Relaxed structures: YGaO3

In YGaO3, a fraction x of the Ga atoms was replaced by Al. Every composition used one cell of 20 atoms with 4 of these sites, and the atoms and the lattice relaxed.

YGaO3 (Pnma), relaxed in HISS:
{"group": "Pnma", "cell": {"a": 5.506, "b": 7.494, "c": 5.233}, "sites": [["Ga", "4a", 0, 0, 0], ["O", "4c", 0.0351, 0.75, 0.1047], ["O", "8d", 0.1972, 0.5539, 0.6957], ["Y", "4c", 0.0671, 0.25, 0.4825]]}

Y4AlGa3O12 (P-1), relaxed in HISS:
{"group": "P-1", "cell": {"a": 5.213, "b": 5.462, "c": 7.457, "alpha": 89.96, "beta": 89.98, "gamma": 89.99}, "sites": [["Al", "1a", 0, 0, 0], ["Ga", "1b", 0, 0, 0.5], ["Ga", "1e", 0.5, 0.5, 0], ["Ga", "1h", 0.5, 0.5, 0.5], ["O", "2i", 0.0989, 0.0317, 0.7559], ["O", "2i", 0.1944, 0.295, 0.0515], ["O", "2i", 0.1954, 0.3023, 0.4479], ["O", "2i", 0.2955, 0.8045, 0.0505], ["O", "2i", 0.3041, 0.8027, 0.4469], ["O", "2i", 0.3991, 0.5324, 0.7512], ["Y", "2i", 0.0169, 0.5656, 0.2482], ["Y", "2i", 0.4842, 0.064, 0.2478]]}

Y2AlGaO6 (P21/c), relaxed in HISS:
{"group": "P2_1/c", "cell": {"a": 5.193, "b": 5.416, "c": 9.049, "beta": 125.0}, "sites": [["Al", "2a", 0, 0, 0], ["Ga", "2d", 0.5, 0, 0.5], ["O", "4e", 0.1505, 0.029, 0.2454], ["O", "4e", 0.2453, 0.7053, 0.0503], ["O", "4e", 0.3441, 0.1964, 0.0487], ["Y", "4e", 0.2654, 0.0621, 0.7503]]}

Y4Al3GaO12 (P-1), relaxed in HISS:
{"group": "P-1", "cell": {"a": 5.174, "b": 5.366, "c": 7.375, "alpha": 90.01, "beta": 90.0, "gamma": 90.02}, "sites": [["Al", "1a", 0, 0, 0], ["Al", "1e", 0.5, 0.5, 0], ["Al", "1h", 0.5, 0.5, 0.5], ["Ga", "1b", 0, 0, 0.5], ["O", "2i", 0.0904, 0.026, 0.2443], ["O", "2i", 0.2048, 0.2955, 0.9534], ["O", "2i", 0.205, 0.3035, 0.5473], ["O", "2i", 0.2956, 0.7949, 0.954], ["O", "2i", 0.305, 0.7941, 0.5479], ["O", "2i", 0.4112, 0.5255, 0.2489], ["Y", "2i", 0.0133, 0.5581, 0.7517], ["Y", "2i", 0.4859, 0.0594, 0.7518]]}
